Relaxed structures: Pnma Co2Si(001) on I4/mmm Ba2PbO4(112)

5 cells of Co2Si(001) on 2 of Ba2PbO4(112), with [1-10] along [1-10]; the film is strained by +4.1% and −2.7% in the plane and −0.6% along its normal. The learned potential PET-MAD placed the film on the substrate, for up to three pairs of terminations. DFT then relaxed up to 6 Å on each side of the interface, with the rest of the substrate held and the rest of the film rigid, and the same atoms of each slab alone.

The interface (28 Ba, 80 Co, 56 O, 14 Pb and 40 Si atoms), relaxed in r2SCAN+rVV10:
218
Lattice="6.0957 0 0 0 14.5802 0 0 0 46.08" pbc="T T F"
O 3.908 0.855 6.56
O 0.308 6.028 6.567
O 3.908 8.145 6.56
O 0.308 13.318 6.567
Ba 2.893 5.891 6.821
Ba 2.893 13.181 6.821
Pb 5.831 0.521 7.405
Pb 5.831 7.811 7.405
O 0.144 2.336 8.355
O 0.144 9.627 8.355
Ba 2.934 2.063 8.57
Ba 2.934 9.353 8.57
O 1.6 7.07 8.852
O 1.6 14.361 8.852
O 4.742 6.986 9.081
O 4.742 14.276 9.081
O 3.045 4.48 9.316
O 3.045 11.77 9.316
Ba 0.035 4.708 9.41
Ba 0.035 11.998 9.41
Pb 3.054 6.397 10.308
Pb 3.054 13.687 10.308
Ba 0.02 0.811 11.147
Ba 0.02 8.101 11.147
O 3.046 1.068 11.229
O 3.046 8.358 11.229
O 1.524 5.734 11.704
O 4.572 5.734 11.704
O 1.524 13.024 11.704
O 4.572 13.024 11.704
O 0 3.134 12.185
O 0 10.424 12.185
Ba 3.048 3.355 12.287
Ba 3.048 10.645 12.287
Pb 0 5.097 13.088
Pb 0 12.387 13.088
Ba 3.048 6.839 13.89
Ba 3.048 14.129 13.89
O 0 7.06 13.992
O 0 14.35 13.992
O 1.524 4.46 14.473
O 4.572 4.46 14.473
O 1.524 11.75 14.473
O 4.572 11.75 14.473
O 3.048 1.86 14.954
O 3.048 9.15 14.954
Ba 0 2.081 15.055
Ba 0 9.371 15.055
Pb 3.048 3.823 15.857
Pb 3.048 11.113 15.857
Ba 0 5.564 16.659
Ba 0 12.854 16.659
O 3.048 5.786 16.76
O 3.048 13.076 16.76
O 1.524 3.186 17.241
O 4.572 3.186 17.241
O 1.524 10.476 17.241
O 4.572 10.476 17.241
O 0 0.586 17.722
O 0 7.876 17.722
Ba 3.048 0.807 17.824
Ba 3.048 8.097 17.824
Pb 0 2.549 18.626
Pb 0 9.839 18.626
Ba 3.048 4.29 19.427
Ba 3.048 11.58 19.427
O 0 4.511 19.529
O 0 11.802 19.529
O 1.512 1.947 20.016
O 4.538 1.944 20.048
O 1.566 9.125 20.018
O 4.6 9.147 20.035
O 2.983 13.921 20.55
Ba 6.022 14.146 20.603
Ba 0.035 6.823 20.682
O 3.146 6.527 20.773
Pb 2.975 1.355 21.434
Pb 3.109 8.587 21.482
Ba 5.994 3.102 22.122
Ba 0.11 10.333 22.078
O 3.03 10.696 22.127
O 2.978 3.374 22.318
O 1.294 0.754 22.816
O 0.019 12.681 22.849
O 4.379 0.716 22.973
O 5.964 5.456 23.012
O 4.744 8.188 23.017
Ba 2.818 13.023 23.046
O 1.676 8.105 23.059
Ba 3.247 5.738 23.373
Pb 5.89 14.276 24.292
Pb 0.173 7.155 24.377
Ba 3.537 9.92 24.648
Ba 2.624 1.955 24.693
O 5.946 10.661 25.607
O 2.623 13.957 25.642
O 4.803 2.235 25.924
O 3.356 7.777 25.868
Co 0.082 5.86 26.915
Co 5.09 11.824 26.908
Co 1.214 14.499 26.883
Si 0.72 10.245 26.969
Si 3.27 13.184 26.986
Si 5.671 1.495 27.124
Si 1.853 4.492 27.139
Si 4.321 7.3 27.128
Co 3.697 3.15 27.207
Co 2.343 8.787 27.226
Co 2.88 11.073 27.822
Co 1.577 2.196 27.925
Co 0.261 7.99 27.925
Co 4.111 5.247 27.96
Co 5.266 13.928 27.966
Co 3.459 0.791 28.329
Co 5.937 3.706 28.32
Co 2.218 6.567 28.347
Co 4.669 9.523 28.298
Co 1.042 12.404 28.258
Si 5.096 11.64 29.138
Si 1.426 14.541 29.12
Si 0.195 5.814 29.156
Si 3.938 2.832 29.33
Si 2.704 8.689 29.344
Co 0.935 10.07 29.284
Co 5.738 1.384 29.434
Co 2.178 4.224 29.378
Co 3.293 13.051 29.374
Co 4.486 7.236 29.458
Co 2.144 1.803 30.322
Co 4.614 4.763 30.327
Co 0.914 7.651 30.319
Co 3.395 10.615 30.298
Co 5.83 13.492 30.297
Si 4.047 0.294 30.549
Si 0.414 3.231 30.544
Si 5.289 9.084 30.525
Si 1.606 11.956 30.515
Si 2.82 6.121 30.557
Co 5.682 11.18 31.332
Co 4.463 2.423 31.434
Co 0.797 5.342 31.35
Co 3.251 8.265 31.437
Co 1.999 14.084 31.361
Co 0.187 0.97 31.806
Co 2.618 3.892 31.804
Co 5.068 6.806 31.81
Co 1.399 9.73 31.78
Co 3.844 12.645 31.782
Si 2.243 1.755 32.605
Si 4.681 4.671 32.605
Si 1.024 7.587 32.605
Si 3.462 10.503 32.605
Si 5.9 13.419 32.605
Co 4.008 0.36 32.856
Co 0.351 3.276 32.856
Co 2.789 6.192 32.856
Co 5.228 9.108 32.856
Co 1.57 12.024 32.856
Co 3.945 2.822 33.775
Co 0.288 5.738 33.775
Co 2.726 8.654 33.775
Co 5.164 11.57 33.775
Co 1.507 14.486 33.775
Si 5.709 1.429 34.026
Si 2.051 4.345 34.026
Si 4.49 7.261 34.026
Si 0.832 10.177 34.026
Si 3.27 13.093 34.026
Co 1.659 2.214 34.804
Co 4.097 5.13 34.804
Co 0.44 8.046 34.804
Co 2.878 10.962 34.804
Co 5.316 13.878 34.804
Co 3.486 0.758 35.236
Co 5.924 3.675 35.236
Co 2.267 6.591 35.236
Co 4.705 9.507 35.236
Co 1.048 12.423 35.236
Si 3.905 2.868 36.074
Si 0.248 5.784 36.074
Si 2.686 8.7 36.074
Si 5.124 11.616 36.074
Si 1.467 14.532 36.074
Co 5.793 1.347 36.326
Co 2.135 4.263 36.326
Co 4.573 7.179 36.326
Co 0.916 10.096 36.326
Co 3.354 13.011 36.326
Co 2.187 1.818 37.168
Co 4.625 4.734 37.168
Co 0.968 7.65 37.168
Co 3.406 10.566 37.168
Co 5.844 13.482 37.168
Si 4.047 0.319 37.389
Si 0.39 3.235 37.389
Si 2.828 6.151 37.389
Si 5.266 9.067 37.389
Si 1.609 11.983 37.389
Co 4.459 2.43 38.332
Co 0.802 5.346 38.332
Co 3.24 8.262 38.332
Co 5.678 11.178 38.332
Co 2.021 14.094 38.332
Co 0.228 0.953 38.697
Co 2.666 3.869 38.697
Co 5.104 6.785 38.697
Co 1.447 9.702 38.697
Co 3.885 12.618 38.697
Si 2.416 1.634 39.446
Si 4.854 4.55 39.446
Si 1.197 7.466 39.446
Si 3.635 10.382 39.446
Si 6.074 13.298 39.446
Co 4.21 0.21 39.54
Co 0.552 3.126 39.54
Co 2.99 6.042 39.54
Co 5.429 8.958 39.54
Co 1.771 11.874 39.54

The strained slab of Pnma Co2Si(001) alone (80 Co and 40 Si atoms), relaxed in r2SCAN+rVV10:
120
Lattice="6.0957 0 0 0 14.5802 0 0 0 25.6" pbc="T T F"
Co 1.358 0.008 6.508
Co 3.796 2.924 6.508
Co 0.139 5.84 6.508
Co 2.577 8.756 6.508
Co 5.015 11.672 6.508
Si 5.598 1.501 6.63
Si 1.941 4.417 6.63
Si 4.379 7.333 6.63
Si 0.722 10.249 6.63
Si 3.16 13.165 6.63
Co 1.64 2.214 7.398
Co 4.079 5.13 7.398
Co 0.421 8.046 7.398
Co 2.859 10.963 7.398
Co 5.298 13.879 7.398
Co 3.507 0.732 7.73
Co 5.945 3.648 7.73
Co 2.287 6.564 7.73
Co 4.726 9.48 7.73
Co 1.068 12.396 7.73
Si 3.882 2.87 8.675
Si 0.224 5.786 8.674
Si 2.662 8.702 8.674
Si 5.101 11.618 8.674
Si 1.443 14.534 8.675
Co 5.748 1.366 8.926
Co 2.091 4.282 8.926
Co 4.529 7.198 8.926
Co 0.872 10.114 8.926
Co 3.31 13.03 8.926
Co 2.15 1.83 9.783
Co 4.589 4.746 9.783
Co 0.931 7.662 9.783
Co 3.37 10.578 9.783
Co 5.808 13.494 9.783
Si 4.032 0.314 10.018
Si 0.375 3.231 10.018
Si 2.813 6.147 10.018
Si 5.251 9.062 10.018
Si 1.594 11.979 10.018
Co 4.428 2.44 10.87
Co 0.771 5.356 10.87
Co 3.209 8.272 10.87
Co 5.647 11.188 10.87
Co 1.99 14.104 10.87
Co 0.163 0.983 11.29
Co 2.601 3.899 11.29
Co 5.039 6.815 11.29
Co 1.382 9.731 11.29
Co 3.82 12.647 11.29
Si 2.225 1.758 12.089
Si 4.664 4.674 12.089
Si 1.006 7.59 12.089
Si 3.445 10.506 12.089
Si 5.883 13.422 12.089
Co 3.991 0.363 12.34
Co 0.334 3.279 12.34
Co 2.772 6.195 12.34
Co 5.21 9.111 12.34
Co 1.553 12.027 12.34
Co 3.928 2.825 13.26
Co 0.271 5.741 13.26
Co 2.709 8.657 13.26
Co 5.147 11.573 13.26
Co 1.49 14.489 13.26
Si 5.691 1.432 13.51
Si 2.034 4.348 13.51
Si 4.472 7.264 13.51
Si 0.815 10.18 13.51
Si 3.253 13.096 13.51
Co 1.641 2.217 14.289
Co 4.08 5.133 14.289
Co 0.422 8.049 14.289
Co 2.861 10.965 14.289
Co 5.299 13.881 14.289
Co 3.469 0.762 14.72
Co 5.907 3.678 14.72
Co 2.249 6.594 14.72
Co 4.688 9.51 14.72
Co 1.03 12.426 14.72
Si 3.888 2.871 15.558
Si 0.231 5.787 15.558
Si 2.669 8.703 15.558
Si 5.107 11.619 15.558
Si 1.45 14.535 15.558
Co 5.775 1.351 15.81
Co 2.118 4.267 15.81
Co 4.556 7.183 15.81
Co 0.899 10.099 15.81
Co 3.337 13.015 15.81
Co 2.17 1.821 16.653
Co 4.608 4.737 16.653
Co 0.95 7.653 16.653
Co 3.389 10.569 16.653
Co 5.827 13.485 16.653
Si 4.03 0.322 16.873
Si 0.372 3.238 16.873
Si 2.81 6.154 16.873
Si 5.249 9.07 16.873
Si 1.591 11.986 16.873
Co 4.442 2.433 17.816
Co 0.784 5.349 17.816
Co 3.223 8.265 17.816
Co 5.661 11.181 17.816
Co 2.003 14.097 17.816
Co 0.21 0.957 18.182
Co 2.648 3.873 18.182
Co 5.087 6.789 18.182
Co 1.429 9.705 18.182
Co 3.868 12.621 18.182
Si 2.399 1.638 18.93
Si 4.837 4.554 18.93
Si 1.18 7.47 18.93
Si 3.618 10.386 18.93
Si 6.056 13.302 18.93
Co 4.192 0.213 19.024
Co 0.535 3.129 19.024
Co 2.973 6.045 19.024
Co 5.411 8.961 19.024
Co 1.754 11.877 19.024
